Relaxed surfaces of Tl2GeO3 (C2/c)

Miller indices refer to the conventional cell with roughly a = 10.7 Å, b = 12.7 Å, c = 11.1 Å, beta = 100.8°. A slab's termination, or an adsorbate's site, needn't be the most stable one. Unless it was free, the lattice is the bulk crystal's, which may come from another functional.

A (100) slab (12 Ge, 36 O and 24 Tl atoms), relaxed in r2SCAN with the first 28 atoms held:
72
Lattice="11.0582 0 0 0 12.3981 0 0 0 24.8629" pbc="T T F"
O 5.084 5.118 10.471
O 10.613 7.28 10.471
O 3.186 3.141 11.213
O 8.715 9.257 11.213
Ge 3.17 1.371 11.412
Ge 8.699 11.027 11.412
Tl 10.36 1.596 11.479
Tl 4.831 10.802 11.479
O 1.562 0.858 11.762
O 7.091 11.54 11.762
Tl 6.684 1.547 11.912
Tl 1.155 10.851 11.912
O 7.672 5.412 12.312
O 2.143 6.986 12.312
O 4.357 0.787 12.551
O 9.886 11.611 12.551
Tl 5.345 4.652 12.951
Tl 10.874 7.746 12.951
O 10.467 5.341 13.1
O 4.938 7.057 13.1
Tl 1.669 4.603 13.384
Tl 7.198 7.796 13.384
Ge 8.859 4.828 13.451
Ge 3.33 7.57 13.451
O 8.843 3.058 13.65
O 3.314 9.34 13.65
O 6.945 1.081 14.392
O 1.416 11.318 14.392
Tl 0.284 1.677 7.153
Tl 5.814 10.721 7.153
O 2.475 0.928 7.475
O 8.004 11.47 7.475
O 5.368 0.66 7.628
O 10.897 11.738 7.628
Tl 7.555 1.427 8.048
Tl 2.026 10.971 8.048
Ge 3.935 1.378 8.299
Ge 9.464 11.02 8.299
O 4.18 3.123 8.548
O 9.709 9.275 8.548
O 2.339 5.234 9.501
O 7.868 7.164 9.501
O 3.768 0.611 9.918
Ge 3.695 4.222 9.866
Tl 7.609 4.719 9.914
Tl 2.08 7.679 9.914
Ge 9.224 8.176 9.866
O 9.297 11.787 9.918
Tl 0.014 4.869 10.08
Tl 5.543 7.529 10.08
Tl 0.956 1.33 14.783
Tl 6.486 11.069 14.783
Tl 4.42 1.48 14.949
O 8.261 5.588 14.945
O 2.732 6.81 14.945
Tl 9.949 10.918 14.949
Ge 8.334 1.977 14.997
Ge 2.805 10.421 14.997
O 9.69 0.965 15.362
O 4.161 11.433 15.362
O 7.849 3.076 16.315
O 2.319 9.322 16.315
Ge 8.094 4.821 16.563
Ge 2.565 7.577 16.563
Tl 4.474 4.772 16.815
Tl 10.003 7.626 16.815
O 6.661 5.539 17.235
O 1.132 6.859 17.235
O 9.554 5.271 17.388
O 4.025 7.127 17.388
Tl 0.686 4.522 17.71
Tl 6.215 7.876 17.71

A (100) slab with H added as an adsorbate (12 Ge, 1 H, 36 O and 24 Tl atoms), relaxed in r2SCAN with the first 48 atoms held:
73
Lattice="11.0582 0 0 0 12.3981 0 0 0 24.8629" pbc="T T F"
Tl 0.284 1.677 5.903
Tl 5.814 10.721 5.903
O 2.475 0.928 6.225
O 8.004 11.47 6.225
O 5.368 0.66 6.378
O 10.897 11.738 6.378
Tl 7.555 1.427 6.798
Tl 2.026 10.971 6.798
Ge 3.935 1.378 7.049
Ge 9.464 11.02 7.049
O 4.18 3.123 7.298
O 9.709 9.275 7.298
O 2.339 5.234 8.251
O 7.868 7.164 8.251
Ge 3.695 4.222 8.616
Ge 9.224 8.176 8.616
O 3.768 0.611 8.668
Tl 7.609 4.719 8.664
Tl 2.08 7.679 8.664
O 9.297 11.787 8.668
Tl 0.014 4.869 8.83
Tl 5.543 7.529 8.83
O 5.084 5.118 9.221
O 10.613 7.28 9.221
O 3.186 3.141 9.963
O 8.715 9.257 9.963
Ge 3.17 1.371 10.162
Tl 10.36 1.596 10.229
Tl 4.831 10.802 10.229
Ge 8.699 11.027 10.162
O 1.562 0.858 10.512
O 7.091 11.54 10.512
Tl 6.684 1.547 10.662
Tl 1.155 10.851 10.662
O 7.672 5.412 11.062
O 2.143 6.986 11.062
O 4.357 0.787 11.301
O 9.886 11.611 11.301
Tl 5.345 4.652 11.701
Tl 10.874 7.746 11.701
O 10.467 5.341 11.85
O 4.938 7.057 11.85
Tl 1.669 4.603 12.134
Tl 7.198 7.796 12.134
Ge 8.859 4.828 12.201
Ge 3.33 7.57 12.201
O 8.843 3.058 12.4
O 3.314 9.34 12.4
O 6.79 1.249 13.225
Tl 1.06 1.275 13.176
O 1.395 11.244 13.186
Tl 6.502 11.12 13.498
Tl 10.068 10.66 13.616
Tl 4.306 1.509 13.719
O 8.277 5.639 13.678
O 2.722 6.83 13.709
Ge 8.109 2.204 13.796
Ge 2.83 10.403 13.762
O 4.163 11.445 14.103
O 9.389 1.105 14.437
O 2.345 9.342 15.105
O 7.775 3.282 15.152
Ge 8.064 5.045 15.342
Ge 2.548 7.592 15.322
H 9.512 1.311 15.372
Tl 0.552 4.617 15.446
Tl 4.495 4.793 15.94
Tl 6.098 8.146 15.922
O 6.64 5.797 15.972
O 1.103 6.88 15.978
O 9.52 5.415 16.211
O 3.994 7.173 16.187
Tl 10.058 7.775 16.529

A (100) slab with H added as an adsorbate (12 Ge, 1 H, 36 O and 24 Tl atoms), relaxed in r2SCAN with the first 48 atoms held:
73
Lattice="11.0582 0 0 0 12.3981 0 0 0 24.8629" pbc="T T F"
Tl 0.284 1.677 5.903
Tl 5.814 10.721 5.903
O 2.475 0.928 6.225
O 8.004 11.47 6.225
O 5.368 0.66 6.378
O 10.897 11.738 6.378
Tl 7.555 1.427 6.798
Tl 2.026 10.971 6.798
Ge 3.935 1.378 7.049
Ge 9.464 11.02 7.049
O 4.18 3.123 7.298
O 9.709 9.275 7.298
O 2.339 5.234 8.251
O 7.868 7.164 8.251
Ge 3.695 4.222 8.616
Ge 9.224 8.176 8.616
O 3.768 0.611 8.668
Tl 7.609 4.719 8.664
Tl 2.08 7.679 8.664
O 9.297 11.787 8.668
Tl 0.014 4.869 8.83
Tl 5.543 7.529 8.83
O 5.084 5.118 9.221
O 10.613 7.28 9.221
O 3.186 3.141 9.963
O 8.715 9.257 9.963
Ge 3.17 1.371 10.162
Tl 10.36 1.596 10.229
Tl 4.831 10.802 10.229
Ge 8.699 11.027 10.162
O 1.562 0.858 10.512
O 7.091 11.54 10.512
Tl 6.684 1.547 10.662
Tl 1.155 10.851 10.662
O 7.672 5.412 11.062
O 2.143 6.986 11.062
O 4.357 0.787 11.301
O 9.886 11.611 11.301
Tl 5.345 4.652 11.701
Tl 10.874 7.746 11.701
O 10.467 5.341 11.85
O 4.938 7.057 11.85
Tl 1.669 4.603 12.134
Tl 7.198 7.796 12.134
Ge 8.859 4.828 12.201
Ge 3.33 7.57 12.201
O 8.843 3.058 12.4
O 3.314 9.34 12.4
O 6.904 1.154 13.211
Tl 6.559 11.102 13.346
O 1.363 11.196 13.315
Tl 0.943 1.305 13.517
Tl 4.448 1.568 13.702
O 8.254 5.552 13.721
O 2.67 6.852 13.702
Ge 2.887 10.479 13.698
Tl 9.877 10.868 13.702
Ge 8.354 1.975 13.752
O 9.685 0.922 14.078
O 4.194 11.453 14.211
O 7.956 3.036 15.13
O 2.698 9.215 15.227
Ge 8.255 4.767 15.331
Ge 2.763 7.282 15.403
Tl 10.214 7.545 15.598
Tl 6.424 7.77 15.561
O 9.786 5.183 16.039
H 3.193 9.63 15.95
O 6.91 5.508 16.148
O 4.268 6.915 16.142
Tl 0.846 4.266 16.219
O 1.338 6.703 16.161
Tl 4.833 4.499 16.493

A (100) slab (12 Ge, 36 O and 24 Tl atoms), relaxed in r2SCAN with the first 48 atoms held:
72
Lattice="11.0582 0 0 0 12.3981 0 0 0 24.8629" pbc="T T F"
Tl 0.284 1.677 5.903
Tl 5.814 10.721 5.903
O 2.475 0.928 6.225
O 8.004 11.47 6.225
O 5.368 0.66 6.378
O 10.897 11.738 6.378
Tl 7.555 1.427 6.798
Tl 2.026 10.971 6.798
Ge 3.935 1.378 7.049
Ge 9.464 11.02 7.049
O 4.18 3.123 7.298
O 9.709 9.275 7.298
O 2.339 5.234 8.251
O 7.868 7.164 8.251
Ge 3.695 4.222 8.616
Ge 9.224 8.176 8.616
O 3.768 0.611 8.668
Tl 7.609 4.719 8.664
Tl 2.08 7.679 8.664
O 9.297 11.787 8.668
Tl 0.014 4.869 8.83
Tl 5.543 7.529 8.83
O 5.084 5.118 9.221
O 10.613 7.28 9.221
O 3.186 3.141 9.963
O 8.715 9.257 9.963
Ge 3.17 1.371 10.162
Tl 10.36 1.596 10.229
Tl 4.831 10.802 10.229
Ge 8.699 11.027 10.162
O 1.562 0.858 10.512
O 7.091 11.54 10.512
Tl 6.684 1.547 10.662
Tl 1.155 10.851 10.662
O 7.672 5.412 11.062
O 2.143 6.986 11.062
O 4.357 0.787 11.301
O 9.886 11.611 11.301
Tl 5.345 4.652 11.701
Tl 10.874 7.746 11.701
O 10.467 5.341 11.85
O 4.938 7.057 11.85
Tl 1.669 4.603 12.134
Tl 7.198 7.796 12.134
Ge 8.859 4.828 12.201
Ge 3.33 7.57 12.201
O 8.843 3.058 12.4
O 3.314 9.34 12.4
O 6.839 1.223 13.227
O 1.31 11.178 13.224
Tl 0.885 1.234 13.479
Tl 6.416 11.167 13.479
Tl 4.336 1.573 13.696
O 8.253 5.591 13.692
O 2.723 6.808 13.692
Tl 9.866 10.826 13.696
Ge 8.317 2.002 13.769
Ge 2.787 10.398 13.768
O 9.61 0.892 14.072
O 4.081 11.506 14.072
O 7.99 3.108 15.128
O 2.456 9.293 15.126
Ge 8.159 4.864 15.327
Ge 2.629 7.537 15.326
Tl 0.691 4.518 15.625
Tl 6.223 7.883 15.626
O 6.734 5.567 16.028
O 1.206 6.833 16.03
O 9.625 5.331 16.141
O 4.097 7.072 16.139
Tl 4.582 4.697 16.429
Tl 10.115 7.704 16.436

A (100) slab with H added as an adsorbate (12 Ge, 1 H, 36 O and 24 Tl atoms, net moment 1 μB), relaxed in HSE06+D4 with the first 48 atoms held:
73
Lattice="11.0582 0 0 0 12.3981 0 0 0 24.8629" pbc="T T F"
Tl 0.284 1.677 5.903
Tl 5.814 10.721 5.903
O 2.475 0.928 6.225
O 8.004 11.47 6.225
O 5.368 0.66 6.378
O 10.897 11.738 6.378
Tl 7.555 1.427 6.798
Tl 2.026 10.971 6.798
Ge 3.935 1.378 7.049
Ge 9.464 11.02 7.049
O 4.18 3.123 7.298
O 9.709 9.275 7.298
O 2.339 5.234 8.251
O 7.868 7.164 8.251
Ge 3.695 4.222 8.616
Ge 9.224 8.176 8.616
O 3.768 0.611 8.668
Tl 7.609 4.719 8.664
Tl 2.08 7.679 8.664
O 9.297 11.787 8.668
Tl 0.014 4.869 8.83
Tl 5.543 7.529 8.83
O 5.084 5.118 9.221
O 10.613 7.28 9.221
O 3.186 3.141 9.963
O 8.715 9.257 9.963
Ge 3.17 1.371 10.162
Tl 10.36 1.596 10.229
Tl 4.831 10.802 10.229
Ge 8.699 11.027 10.162
O 1.562 0.858 10.512
O 7.091 11.54 10.512
Tl 6.684 1.547 10.662
Tl 1.155 10.851 10.662
O 7.672 5.412 11.062
O 2.143 6.986 11.062
O 4.357 0.787 11.301
O 9.886 11.611 11.301
Tl 5.345 4.652 11.701
Tl 10.874 7.746 11.701
O 10.467 5.341 11.85
O 4.938 7.057 11.85
Tl 1.669 4.603 12.134
Tl 7.198 7.796 12.134
Ge 8.859 4.828 12.201
Ge 3.33 7.57 12.201
O 8.843 3.058 12.4
O 3.314 9.34 12.4
Tl 1.015 1.339 13.118
O 1.403 11.265 13.144
O 6.818 1.236 13.191
Tl 4.225 1.535 13.696
O 8.322 5.654 13.671
O 2.747 6.828 13.708
Ge 2.801 10.403 13.747
Tl 10.089 10.729 13.676
Ge 8.077 2.234 13.789
Tl 6.457 11.188 13.76
O 4.117 11.436 14.155
O 9.341 1.219 14.56
O 7.618 3.344 15.07
O 2.268 9.338 15.063
Ge 7.959 5.09 15.315
Ge 2.438 7.591 15.293
H 9.401 1.477 15.485
Tl 0.379 4.584 15.467
Tl 4.428 4.816 15.558
O 6.517 5.863 15.844
O 0.941 6.907 15.841
O 3.812 7.155 16.247
O 9.373 5.386 16.262
Tl 5.859 8.247 16.504
Tl 10.001 7.899 16.606
